Relaxed structures: Au3Al on amorphous SiO2

The learned potential PET-MAD made the oxide and the electrode by melting and quenching. DFT then relaxed the atoms toward forces of 0.1 eV/Å.

A periodic stack of oxide and electrode (Al18Au54O68Si34), relaxed in r2SCAN:
174
Lattice="10.5 0 0 0 10.5 0 0 0 26.5439" pbc="T T T"
Si 5.158 1.797 0.002
Si 2.028 8.033 0.103
O 1.546 6.486 0.245
O 6.298 8.417 0.168
O 3.721 2.452 0.287
Si 4.839 9.172 0.333
O 8.777 9.54 0.32
O 8.06 3.913 0.55
Si 2.527 3.254 1.019
Si 7.678 8.612 1.043
O 6.217 2.097 1.175
O 1.605 9.009 1.326
O 8.468 7.263 1.551
Si 7.568 2.814 1.717
O 1.535 2.283 1.838
O 4.498 9.372 1.887
O 8.672 1.657 2.06
O 3.171 4.327 2.055
O 7.15 9.326 2.38
O 10.252 10.064 2.839
Si 1.327 9.563 2.85
Si 5.649 9.469 2.989
O 7.176 3.483 3.15
Si 8.743 6.883 3.103
Si 9.331 0.841 3.335
O 2.112 0.387 3.423
Si 1.494 1.912 3.42
O 9.916 5.789 3.569
O 5.657 0.383 3.719
Si 3.287 4.314 3.681
O 7.359 6.409 3.803
O 1.892 8.328 3.757
O 5.343 8.212 3.93
O 10.464 1.847 3.976
O 4.778 3.937 4.133
O 2.311 3.091 4.197
O 2.933 5.813 4.203
O 9.395 7.993 4.168
O 8.174 0.454 4.428
Si 6.279 3.498 4.522
Si 2.444 7.235 4.826
Si 10.064 6.705 4.986
Si 6.617 0.54 5.058
O 6.303 2.109 5.367
Si 7.331 6.11 5.421
Si 5.256 8.27 5.538
O 6.863 4.582 5.574
O 1.04 6.842 5.623
O 3.65 7.871 5.764
O 5.888 9.758 5.926
O 8.869 6.249 6.013
O 6.256 7.119 6.118
Au 8.214 0.343 7.289
Au 0.545 10.167 7.481
Au 2.38 1.71 7.729
Au 10.111 2.243 7.71
Au 1.457 4.207 8.22
Au 1.796 7.931 8.366
Au 6.767 2.389 8.553
Au 4.171 3.611 8.873
Au 9.237 8.769 8.939
Au 5.071 6.098 9.043
Au 4.584 0.867 9.116
Au 8.76 4.103 9.228
Al 6.872 10.138 9.243
Au 4.432 8.684 9.315
Au 10.42 6.277 9.368
Al 2.255 10.161 9.454
Al 2.686 5.706 9.754
Au 7.047 7.675 10.05
Al 10.109 1.919 10.226
Al 6.452 4.305 10.294
Au 2.288 1.774 10.936
Au 0.665 4.187 11.038
Au 2.145 7.795 11.137
Au 7.798 1.262 11.175
Au 0.424 10.193 11.242
Al 8.445 9.336 11.512
Au 4.707 2.864 11.634
Au 8.657 5.719 11.555
Au 5.573 10.214 11.583
Au 5.863 6.111 12.14
Au 3.088 5.447 12.318
Al 4.291 8.236 12.378
Au 10.169 7.751 12.523
Au 7.203 3.587 12.677
Au 9.81 2.292 12.776
Al 3.58 0.709 12.956
Al 1.822 3.378 13.071
Au 2.144 9.223 13.544
Au 6.774 8.685 13.603
Au 5.865 1.241 13.978
Au 9.123 10.315 13.977
Al 8.782 5.442 14.104
Au 4.015 3.361 14.357
Au 1.469 1.34 14.474
Au 1.346 6.619 14.481
Au 4.638 6.973 14.542
Au 0.017 3.819 15.065
Au 6.445 4.822 15.113
Au 8.091 2.361 15.176
Au 9.271 7.701 15.258
Al 3.043 5.247 15.678
Al 7.194 10.256 15.71
Al 6.924 7.234 15.8
Au 0.604 9.664 15.949
Al 2.807 8.183 15.992
Al 2.85 2.326 16.422
Al 0.061 5.86 16.547
Au 5.19 8.815 16.767
Au 5.528 1.267 17.2
Au 3.039 10.477 17.168
Au 4.663 3.914 17.327
Al 7.11 3.49 17.396
Au 8.329 1.094 17.739
Au 1.713 4.172 17.652
Au 0.653 1.463 17.764
Au 7.849 8.797 17.797
Au 3.508 6.456 17.889
Au 9.482 3.718 18.023
Au 6.45 6.03 17.989
Au 1.135 7.848 18.156
Au 9.126 6.441 18.478
Al 10.021 9.753 18.621
O 3.11 10.318 20.318
O 3.138 2.674 20.49
O 4.409 5.168 20.523
O 7.634 1.057 20.618
O 9.787 9.833 20.643
O 4.799 7.908 20.661
Si 4.302 9.43 21.043
O 5.414 0.134 21.106
Si 2.77 1.23 21.12
O 5.599 2.885 21.092
Si 4.189 3.7 21.215
O 1.162 1.203 21.328
Si 6.281 1.481 21.441
Si 8.376 10.388 21.441
Si 4.708 6.47 21.484
Si 0.206 0.065 21.891
O 7.374 9.29 22.087
O 6.009 5.976 22.401
O 3.433 6.538 22.503
O 3.723 9.157 22.538
O 9.337 0.605 22.571
O 3.54 1.21 22.584
O 3.642 3.987 22.736
O 0.941 9.57 22.907
O 6.869 1.67 22.951
Si 3.908 10.417 23.528
Si 3.357 5.347 23.615
Si 6.748 9.185 23.624
O 5.5 10.237 23.916
O 6.088 7.8 24.044
Si 6.078 6.188 24.059
O 8.188 3.447 24.448
O 1.931 5.393 24.381
O 8.129 9.323 24.435
Si 7.196 2.17 24.455
Si 1.215 9.807 24.502
O 4.657 5.578 24.604
O 2.713 10.459 24.641
O 7.306 5.697 25.03
O 10.456 0.138 25.113
O 5.762 2.439 25.173
O 1.239 8.416 25.279
O 7.995 1.139 25.418
Si 8.895 10.312 25.454
Si 8.397 4.578 25.605
O 9.936 5.175 25.584
Si 1.074 5.28 25.782
O 4.956 0.199 26.346
O 3.626 8.252 26.312
O 1.59 3.916 26.444

A periodic stack of oxide and electrode (Al18Au54O68Si34), relaxed in r2SCAN:
174
Lattice="10.5 0 0 0 10.5 0 0 0 27.2332" pbc="T T T"
O 3.228 0.428 0.007
O 0.939 6.337 0.009
O 2.202 4.029 0.647
O 4.846 9.018 0.872
Si 6.26 8.264 1.004
O 9.569 8.001 1.123
Si 0.055 6.734 1.317
Si 3.788 10.159 1.29
O 7.389 9.338 1.407
O 9.726 5.364 1.593
O 1.262 1.777 1.946
O 2.529 9.352 1.922
O 9.632 0.037 1.999
Si 2.002 3.246 2.076
Si 8.848 9.123 2.065
O 4.501 0.768 2.232
O 6.102 7.093 2.154
O 9.47 2.752 2.44
O 1.007 7.221 2.55
Si 10.323 1.358 2.636
Si 9.944 4.277 2.78
O 3.395 3.02 2.856
O 3.548 7.058 2.857
Si 2.297 8.103 2.928
O 1.054 4.166 3.018
Si 5.037 7.436 3.323
Si 4.145 1.724 3.484
O 8.613 8.537 3.57
O 5.188 9.059 3.663
O 9.247 4.99 4.016
O 0.073 0.906 4.186
O 5.443 2.3 4.287
O 2.212 8.78 4.396
O 3.224 0.852 4.489
O 8.134 2.37 4.657
O 5.286 7.08 4.926
O 6.845 4.593 5.05
Si 6.646 2.941 5.124
Si 8.412 8.413 5.184
Si 8.371 5.205 5.337
Si 5.419 8.73 5.269
Si 2.786 10.016 5.299
O 8.43 6.821 5.626
Si 10.459 0.268 5.678
O 6.953 9.012 5.694
O 9.565 9.398 5.787
O 4.169 9.445 6.035
Si 8.639 2.551 6.239
O 1.483 10.446 6.188
O 9.05 4.148 6.428
O 9.748 1.439 6.6
Au 4.47 5.114 6.559
O 7.026 2.471 6.7
Au 4.095 2.61 7.509
Au 2.527 4.756 8.415
Au 4.385 6.963 8.665
Au 10.472 5.74 8.894
Au 5.385 4.312 9.256
Au 8.191 7.313 9.308
Au 0.095 8.551 9.263
Au 2.816 9.142 9.321
Au 5.86 1.426 9.513
Au 3.061 1.403 9.635
Au 8.06 4.554 9.654
Au 8.201 10.128 9.706
Al 2.049 6.808 9.848
Au 5.603 9.139 9.764
Al 0.808 0.351 9.943
Au 9.412 2.05 10.064
Au 1.188 3.564 10.512
Au 6.077 6.44 10.885
Al 4.485 2.663 11.36
Au 3.466 5.07 11.369
Al 6.477 0.214 11.822
Au 7.099 2.688 11.81
Au 2.331 0.381 12.137
Au 9.446 4.269 12.073
Au 7.69 8.485 12.079
Au 10.03 10.047 12.086
Au 2.436 7.459 12.33
Al 0.418 2.054 12.483
Au 10.171 7.229 12.518
Al 1.256 5.168 12.783
Au 4.494 9.315 12.873
Al 4.846 6.739 13.077
Au 7.523 5.926 13.233
Au 2.681 3.002 13.391
Au 5.255 4.259 13.433
Au 5.015 1.452 13.681
Au 8.792 1.491 13.704
Al 1.201 9.094 13.843
Al 7.595 3.595 14.371
Au 6.856 10.059 14.471
Al 8.488 7.894 14.626
Au 9.764 4.948 14.767
Au 2.866 0.187 15.085
Au 3.214 7.709 15.095
Au 0.591 2.199 15.159
Au 2.015 5.07 15.302
Au 6.043 7.501 15.292
Au 9.807 10.005 15.376
Al 4.481 5.406 15.656
Au 0.279 7.433 15.711
Al 7.833 1.364 16.066
Al 3.139 2.697 16.079
Au 5.624 3.095 16.082
Au 8.338 3.785 16.943
Al 10.42 5.359 17.238
Al 2.696 9.189 17.156
Au 7.326 9.241 17.203
Au 4.435 0.484 17.479
Au 6.371 5.676 17.491
Au 1.647 1.152 17.688
Au 2.39 6.728 18.002
Au 8.758 7.007 18.02
Au 4.866 8.067 17.965
Au 9.325 0.525 18.099
Au 1.956 4.05 18.084
Al 10.254 2.849 18.192
Au 0.484 8.895 18.18
Au 6.869 1.708 18.455
Au 4.438 3.054 18.773
Al 4.441 5.604 19.038
Al 6.016 9.935 19.224
O 10.118 3.281 20.047
Si 3.625 2.507 20.919
O 5.325 5.649 20.856
O 5.818 9.703 20.917
O 7.906 4.458 21.042
O 9.984 8.575 21.055
O 10.423 0.853 21.249
O 1.984 2.594 21.193
Si 9.514 4.368 21.196
Si 0.419 2.379 21.286
O 3.946 1.009 21.433
O 10.086 5.877 21.353
Si 6.909 5.651 21.522
O 7.746 7.023 21.494
Si 9.354 7.265 21.795
Si 10.264 9.917 21.979
Si 4.868 10.329 22.03
O 4.249 3.489 22.103
O 10.178 3.409 22.346
Si 4.742 4.968 22.364
O 3.806 9.216 22.607
O 1.129 9.647 22.797
O 8.891 9.974 22.875
O 6.255 5.186 22.957
O 5.79 0.428 23.237
O 3.636 5.782 23.158
O 9.494 7.56 23.412
Si 2.49 9.212 23.555
Si 8.657 8.836 24.039
O 2.292 7.73 24.195
O 7.188 8.196 24.273
O 9.994 1.729 24.403
Si 3.339 6.555 24.562
Si 5.869 0.64 24.831
O 2.746 10.238 24.754
O 4.749 7.217 25.022
O 7.366 1.187 25.24
O 4.602 1.562 25.308
O 9.116 9.723 25.344
Si 8.966 0.871 25.41
Si 6.008 8.157 25.394
O 2.721 5.484 25.62
O 5.594 9.712 25.56
Si 3.141 0.941 25.734
O 1.911 1.986 25.651
Si 0.343 2.385 25.689
O 0.442 3.998 25.94
O 9.777 1.563 26.699
Si 1.578 4.949 26.669
O 6.594 7.605 26.8

A periodic stack of oxide and electrode (Al18Au54O68Si34), relaxed in r2SCAN:
174
Lattice="10.5 0 0 0 10.5 0 0 0 27.8782" pbc="T T T"
O 3.135 6.778 0.015
Si 2.576 5.309 0.311
Si 1.286 9.54 0.479
Si 10.434 6.682 0.617
O 0.193 2.051 0.666
O 1.031 5.495 0.804
O 0.65 8.107 0.805
O 6.149 8.471 1.073
O 3.423 4.452 1.42
Si 3.537 2.821 1.51
O 9.205 6.646 1.663
O 1.229 10.446 1.82
Si 0.847 1.509 2.062
O 4.855 2.233 2.243
O 2.22 2.327 2.325
O 6.773 0.284 2.427
Si 6.462 9.162 2.473
Si 5.957 1.498 3.174
Si 8.857 7.132 3.154
O 7.72 8.325 3.15
O 4.979 9.072 3.171
O 10.298 1.662 3.294
O 6.839 2.682 3.845
O 10.303 7.502 3.864
O 8.365 5.81 3.952
O 2.775 0.138 4.335
Si 4.283 9.963 4.327
O 5.261 0.75 4.455
Si 10.04 2.157 4.829
O 10.089 3.795 4.787
O 4.155 4.678 5.082
O 1.806 5.837 5.075
Si 9.059 5.006 5.183
Si 0.571 6.937 5.189
Si 7.23 2.858 5.425
O 8.554 1.843 5.503
O 4.165 8.879 5.515
Si 2.262 0.844 5.745
O 0.747 1.431 5.671
O 1.29 8.235 5.822
O 7.799 4.301 5.904
O 3.253 2.121 5.993
Si 3.129 5.627 5.996
O 9.918 6.12 6.014
Si 4.261 3.365 6.107
O 5.786 2.829 6.249
Si 2.798 8.58 6.347
O 3.309 7.034 6.804
O 2.465 10.139 6.869
O 3.371 4.404 7.199
Al 2.959 4.216 8.999
Au 0.534 4.031 9.162
Au 8.197 4.119 9.286
Au 9.551 1.719 9.547
Au 9.839 6.461 9.641
Au 6.683 1.841 9.685
Au 2.029 6.431 9.708
Au 0.069 9.082 9.815
Au 1.698 0.726 9.859
Au 3.972 2.103 9.855
Au 5.346 4.455 9.883
Au 7.177 6.6 9.859
Au 4.551 7.267 10.103
Au 4.967 10.018 10.147
Al 2.6 8.909 10.443
Au 7.984 10.133 10.537
Al 9.037 7.872 11.55
Al 9.146 4.729 11.617
Au 0.678 2.932 11.766
Al 5.621 5.855 12.013
Al 8.852 1.574 12.092
Au 6.539 8.277 12.103
Au 6.909 3.403 12.231
Al 2.563 0.787 12.295
Au 3.337 3.402 12.308
Au 5.031 1.128 12.642
Au 3.033 6.263 12.703
Au 1.796 8.867 12.808
Au 0.095 6.469 12.961
Au 8.691 9.658 13.331
Au 7.756 5.972 13.559
Au 0.388 0.741 13.686
Au 9.572 3.506 13.93
Al 1.669 4.33 13.928
Au 4.479 8.576 13.898
Au 5.038 4.658 14.105
Au 7.321 1.533 14.225
Al 6.807 8.183 14.745
Au 2.565 2.036 14.847
Al 5.283 0.228 15.085
Au 1.951 7.274 15.205
Al 0.107 9.088 15.175
Al 7.369 3.892 15.301
Au 0.248 5.212 15.835
Au 5.111 2.648 16.024
Au 8.972 7.311 15.951
Au 3.149 4.738 16.107
Au 3.159 9.639 16.1
Au 8.043 10.053 16.065
Au 6.354 6.117 16.185
Au 9.193 2.204 16.374
Au 0.851 0.581 16.618
Al 4.125 7.242 16.621
Al 1.036 3.072 17.013
Al 3.247 1.362 17.347
Al 0.705 7.079 17.646
Au 5.793 0.526 17.694
Au 8.057 4.304 17.767
Au 10.037 9.217 18.098
Au 5.131 4.549 18.262
Al 7.808 1.843 18.443
Al 6.535 6.704 18.613
Au 0.331 4.805 18.83
Au 2.881 6.308 18.776
Au 4.751 8.58 18.816
Au 7.406 9.028 18.819
Au 2.74 3.361 18.907
Au 2.107 9.037 18.865
Au 9.023 6.817 19.235
O 8.821 0.917 19.512
Au 3.643 0.696 19.687
Au 5.678 2.631 20.121
Au 7.2 4.964 20.295
Si 9.333 1.075 21.02
O 10.092 2.535 21.103
O 10.403 10.395 21.399
O 0.316 7.631 21.581
O 0.812 4.853 21.895
O 8.047 1.101 22.017
Si 6.442 1.495 22.012
O 5.58 0.086 22.198
Si 10.481 3.487 22.326
Si 0.001 9.072 22.332
Si 0.798 6.372 22.524
O 9.014 8.969 22.949
O 9.164 4.031 23.142
O 2.243 6.805 23.136
O 6.185 2.33 23.423
O 0.782 2.554 23.405
O 3.886 8.868 23.43
O 1.21 9.195 23.44
Si 5.201 9.793 23.563
O 10.22 6.343 23.741
Si 2.469 8.24 23.893
O 6.506 8.883 23.93
Si 8.084 9.13 24.238
Si 9.549 5.018 24.382
O 4.903 0.436 24.696
O 8.268 0.091 24.922
Si 5.569 1.924 24.858
Si 0.703 2.755 25.014
O 0.225 4.292 25.244
O 8.275 5.439 25.269
O 8.623 8.068 25.308
O 4.54 3.03 25.432
O 2.47 7.997 25.507
O 2.104 2.298 25.638
O 10.132 1.891 25.845
O 6.671 1.811 26.041
Si 8.419 6.765 26.197
Si 7.578 0.519 26.332
Si 3.286 3.026 26.437
O 4.838 8.161 26.586
O 2.755 4.509 26.793
O 6.78 9.729 26.828
Si 3.28 8.054 26.911
O 9.77 6.548 27.046
O 7.112 7.009 27.093
O 0.441 10.294 27.207
Si 10.123 1.185 27.288
Si 6.228 8.337 27.36
O 8.57 0.874 27.551
O 2.785 9.323 27.796
O 3.569 2.268 27.854

A periodic stack of oxide and electrode (Al18Au54O68Si34), relaxed in r2SCAN:
174
Lattice="10.5 0 0 0 10.5 0 0 0 26.8062" pbc="T T T"
Si 1.14 2.634 0.022
O 3.088 9.04 0.067
Si 7.091 4.308 0.348
O 5.809 5.285 0.377
O 10.243 3.028 0.761
Si 4.296 5.719 0.752
O 8.441 5.03 0.856
O 2.285 2.378 1.096
O 8.405 9.77 1.069
O 6.888 3.031 1.316
O 0.46 5.501 1.372
Si 9.777 4.399 1.505
Si 3.143 8.347 1.546
O 4.22 7.131 1.553
O 3.644 4.581 1.683
O 1.694 7.772 1.948
O 4.619 2.171 2.141
Si 3.286 3.08 2.143
O 9.552 7.602 2.082
Si 0.46 6.828 2.312
Si 8.922 9.048 2.418
Si 6.098 2.57 2.648
O 3.538 9.499 2.585
O 9.536 4.184 3.101
O 10.103 9.835 3.184
O 6.942 1.393 3.39
O 7.612 9.002 3.362
O 2.569 3.183 3.58
O 5.903 3.762 3.754
O 0.498 6.269 3.845
O 6.871 6.485 3.768
O 0.408 1.667 3.87
Si 3.981 9.672 4.123
Si 6.679 8.054 4.245
O 4.398 0.72 4.383
Si 10.169 4.972 4.385
O 5.201 8.629 4.368
Si 10.284 0.297 4.47
Si 1.46 2.649 4.622
Si 7.441 1.283 4.949
O 8.812 0.523 5.085
O 0.647 3.955 5.184
O 2.785 9.439 5.17
O 8.954 5.496 5.326
Si 7.466 6.101 5.269
Si 6.16 3.645 5.361
O 7.551 2.806 5.514
O 7.325 7.678 5.745
O 0.611 10.27 5.739
O 2.145 1.766 5.778
O 6.358 0.56 5.932
Si 4.82 1.147 5.912
O 4.96 2.78 6.041
O 6.413 5.102 6.003
Si 2.206 0.126 6.218
O 3.812 0.414 6.923
Au 9.435 0.82 8.051
Au 7.77 9.032 8.053
Au 1.913 5.081 8.209
Au 4.07 6.79 8.646
Au 1.436 7.746 8.589
Au 1.667 10.467 8.64
Au 1.02 2.637 8.709
Au 9.201 6.793 8.756
Al 7.167 0.731 9.094
Au 5.295 9.162 9.239
Au 5.594 2.636 9.348
Al 6.644 6.985 9.286
Al 9.976 9.168 9.342
Au 7.597 4.703 9.633
Al 10.211 4.665 9.648
Au 9.084 2.523 10.315
Al 2.699 5.592 10.527
Au 3.547 0.28 10.633
Au 3.21 3.105 10.785
Au 5.166 5.196 10.931
Au 1.03 1.338 11.246
Au 0.517 6.623 11.16
Au 8.865 10.384 11.29
Au 6.203 0.29 11.42
Au 3.138 8.026 11.485
Al 6.849 2.865 11.602
Au 6.014 7.795 11.717
Au 8.701 7.697 12.157
Au 0.668 9.211 12.154
Au 1.054 4.085 12.255
Al 4.315 9.841 13.007
Au 4.652 1.964 13.107
Au 9.013 3.145 13.104
Al 3.477 4.292 13.171
Al 9.889 5.668 13.409
Au 6.047 4.403 13.484
Al 10.134 0.865 13.613
Au 2.147 0.648 13.766
Au 7.433 0.944 13.846
Al 7.158 6.587 13.797
Au 4.392 6.805 13.942
Al 2.247 8.161 13.989
Au 6.207 8.945 14.379
Au 1.754 5.695 14.615
Au 10.481 7.744 14.926
Au 0.837 2.813 15.086
Au 8.351 4.802 15.339
Al 3.436 2.17 15.425
Au 3.664 9.717 15.629
Au 9.102 10.07 15.563
Al 8.767 2.262 15.692
Au 6.073 2.722 15.665
Au 4.065 4.692 15.727
Au 7.885 7.524 16.024
Al 1.071 9.929 15.975
Al 6.07 0.22 16.102
Al 10.36 4.236 17.024
Au 2.273 3.371 17.586
Au 4.456 1.539 17.854
Au 7.614 3.481 17.912
Au 1.694 6.005 17.866
Au 4.301 6.552 17.872
Au 9.771 1.71 18.008
Au 1.81 0.754 18.092
Al 5.064 4.101 18.136
Au 9.579 6.447 18.117
Au 2.419 8.608 18.069
Au 5.098 9.203 18.103
Au 10.296 9.209 18.187
Au 7.143 0.83 18.345
Au 6.918 6.062 18.254
Au 7.683 8.703 18.517
O 4.646 4.119 20.02
O 2.292 2.431 21.108
O 7.171 3.507 21.101
O 10.016 3.509 21.093
Si 3.374 3.688 21.11
O 2.112 4.752 21.239
Si 5.775 4.297 21.321
O 8.689 1.309 21.481
O 10.111 9.402 21.456
Si 1.072 3.492 21.613
Si 8.588 2.917 21.703
O 6.034 5.841 21.706
O 8.26 7.275 21.784
Si 9.458 0.171 22.324
O 4.569 3.66 22.264
Si 9.293 8.336 22.425
Si 7.024 6.691 22.68
O 8.494 9.614 23.143
O 0.927 3.306 23.207
O 8.426 3.196 23.281
O 10.477 0.856 23.38
O 6.355 7.959 23.421
O 10.185 7.555 23.527
O 7.584 5.665 23.784
O 1.882 5.505 23.992
Si 0.874 4.329 24.44
Si 8.314 4.363 24.397
O 2.959 7.796 24.497
O 4.632 9.791 24.547
Si 5.985 8.84 24.73
O 9.84 4.747 24.766
Si 0.172 0.436 24.946
O 0.792 9.451 24.965
Si 0.018 8.03 25.056
Si 2.338 6.48 25.181
Si 3.842 8.707 25.491
O 7.038 9.717 25.531
O 7.423 3.838 25.63
O 9.248 0.441 25.697
O 1.105 1.371 25.83
O 1.522 3.824 25.815
O 5.233 7.858 25.807
O 0.934 6.976 25.85
O 9.15 8.257 25.872
O 3.362 5.853 26.237
Si 8.448 9.669 26.276

A periodic stack of oxide and electrode (Al18Au54O68Si34), relaxed in r2SCAN:
174
Lattice="10.5 0 0 0 10.5 0 0 0 27.5472" pbc="T T T"
Si 0.792 5.978 0.146
O 1.413 1.691 0.327
Si 0.48 3.037 0.488
O 4.653 7.923 0.538
O 7.395 9.495 0.641
O 1.04 4.512 0.802
O 0.945 9.614 0.822
O 0.333 7.064 1.263
Si 5.657 5.021 1.423
O 6.902 6.13 1.549
O 4.168 5.63 1.622
O 9.882 2.806 1.667
Si 4.017 7.249 1.851
Si 1.05 8.389 1.888
O 2.567 7.888 2.142
Si 7.562 10.013 2.137
O 6.467 0.752 2.159
O 9.067 0.058 2.41
O 6.241 4.22 2.757
O 8.909 4.906 2.998
Si 7.385 5.424 2.972
Si 9.695 3.496 3.127
O 4.916 7.542 3.128
O 7.283 8.823 3.22
O 0.378 8.935 3.275
Si 5.639 0.998 3.502
Si 10.147 10.361 3.622
O 0.836 0.996 3.774
O 4.276 1.837 3.785
O 0.659 3.617 3.849
Si 6.227 7.826 3.999
O 5.196 10.013 3.989
O 8.833 2.547 4.098
O 7.083 6.44 4.188
O 6.682 1.515 4.609
Si 1.025 2.312 4.765
O 9.263 0.078 4.993
Si 3.821 1.682 5.375
Si 9.04 1.649 5.455
O 2.451 2.473 5.474
O 5.594 8.165 5.503
Si 5.06 9.697 5.59
O 3.682 0.086 5.844
O 10.481 2.162 6.001
Si 6.436 1.506 6.228
O 5.008 2.31 6.335
O 7.946 1.931 6.634
O 6.156 10.433 6.554
Au 0.564 6.306 7.733
Au 3.197 6.668 8.425
Au 8.559 6.821 8.511
Au 5.88 6.735 8.636
Au 6.37 4.076 8.863
Au 1.142 0.307 9.037
Al 1.071 8.365 9.008
Au 3.613 9.27 9.031
Au 9.223 9.429 8.96
Au 3.663 1.446 9.102
Au 3.634 4.134 9.231
Au 6.464 9.322 9.175
Au 9.357 4.294 9.296
Au 6.383 1.501 9.505
Au 9.168 1.557 9.638
Al 1.287 5.172 9.828
Au 1.228 2.666 10.451
Al 7.352 5.579 10.587
Au 1.207 7.297 11.26
Au 4.06 7.402 11.276
Au 8.928 7.543 11.298
Al 3.624 2.454 11.404
Au 7.933 3.22 11.704
Al 6.898 9.303 11.677
Au 4.539 10.356 11.741
Au 5.368 4.421 11.973
Au 2.605 4.84 12.05
Au 10.356 4.609 12.19
Al 10.223 1.819 12.308
Au 10.483 9.652 12.313
Au 6.444 6.926 12.583
Al 5.959 1.803 12.656
Au 2.062 1.078 12.921
Au 8.151 0.541 12.971
Al 3.335 8.594 13.345
Al 7.021 4.429 13.927
Au 8.921 6.47 13.877
Au 3.884 3.095 14.002
Au 1.107 7.386 13.973
Au 3.531 6.084 14.339
Au 9.234 2.888 14.454
Au 7.15 8.882 14.511
Au 4.447 0.381 14.585
Al 9.814 9.133 14.696
Al 0.372 4.935 14.775
Al 0.997 1.954 15.119
Au 6.498 2.185 15.175
Au 1.86 9.865 15.16
Au 6.181 6.415 15.382
Au 4.335 8.37 15.791
Au 8.459 0.358 15.915
Au 2.347 4.054 16.083
Au 8.333 4.999 16.194
Au 10.231 7.163 16.39
Al 6.017 10.197 16.529
Al 4.293 2.338 16.648
Al 4.091 5.848 16.861
Au 2.067 1.471 17.393
Au 0.232 9.822 17.372
Au 9.707 2.197 17.515
Au 5.753 4.123 17.514
Au 0.173 4.676 17.716
Al 2.637 9.28 17.684
Au 2.009 6.729 17.968
Au 6.891 1.757 18.315
Au 6.926 6.414 18.389
Au 4.367 0.407 18.478
Al 8.16 4.038 18.533
Al 8.731 0.068 18.642
Au 4.438 7.742 18.709
Au 8.989 8.062 18.671
Au 6.56 9.377 18.982
O 8.734 4.189 20.298
O 0.771 2.781 20.644
O 0.674 5.543 20.63
Si 10.39 4.125 20.842
O 1.954 0.358 21.583
O 1.964 7.986 21.65
Si 1.412 6.427 21.844
Si 1.055 1.715 21.872
Si 8.212 4.518 21.905
O 8.136 6.116 22.019
O 9.102 8.543 21.991
O 10.058 0.99 22.051
O 2.549 5.353 22.32
O 6.899 3.772 22.425
O 9.709 4.033 22.375
Si 1.862 9.446 22.448
Si 9.551 10.012 22.617
Si 9.161 7.12 22.801
O 0.19 6.595 22.876
O 1.827 2.748 22.965
O 4.339 3.526 23.233
Si 2.793 4.068 23.322
O 0.451 9.519 23.295
O 8.152 10.334 23.334
Si 5.892 3.234 23.62
O 2.934 9.626 23.641
O 6.247 1.652 23.849
O 8.709 7.006 24.341
Si 7.552 0.859 24.406
O 8.76 1.911 24.727
O 2.545 4.826 24.774
O 2.049 7.605 24.931
O 6.245 3.996 24.985
Si 2.521 9.175 25.151
Si 2.766 6.256 25.543
O 4.347 6.603 25.698
O 7.316 0.013 25.765
Si 8.873 6.686 25.918
O 1.49 10.196 25.909
O 3.877 9.195 26.013
O 6.322 8.196 26.106
Si 9.112 2.126 26.292
O 7.784 5.557 26.346
Si 6.928 4.187 26.437
O 10.274 6.06 26.437
Si 4.799 7.957 26.491
O 8.804 8.195 26.529
O 10.296 3.183 26.559
Si 7.501 9.152 26.644
O 9.723 0.715 26.914
O 7.773 2.856 26.878
O 2.253 6.268 27.076
Si 0.787 0.283 27.267
O 5.747 4.294 27.541
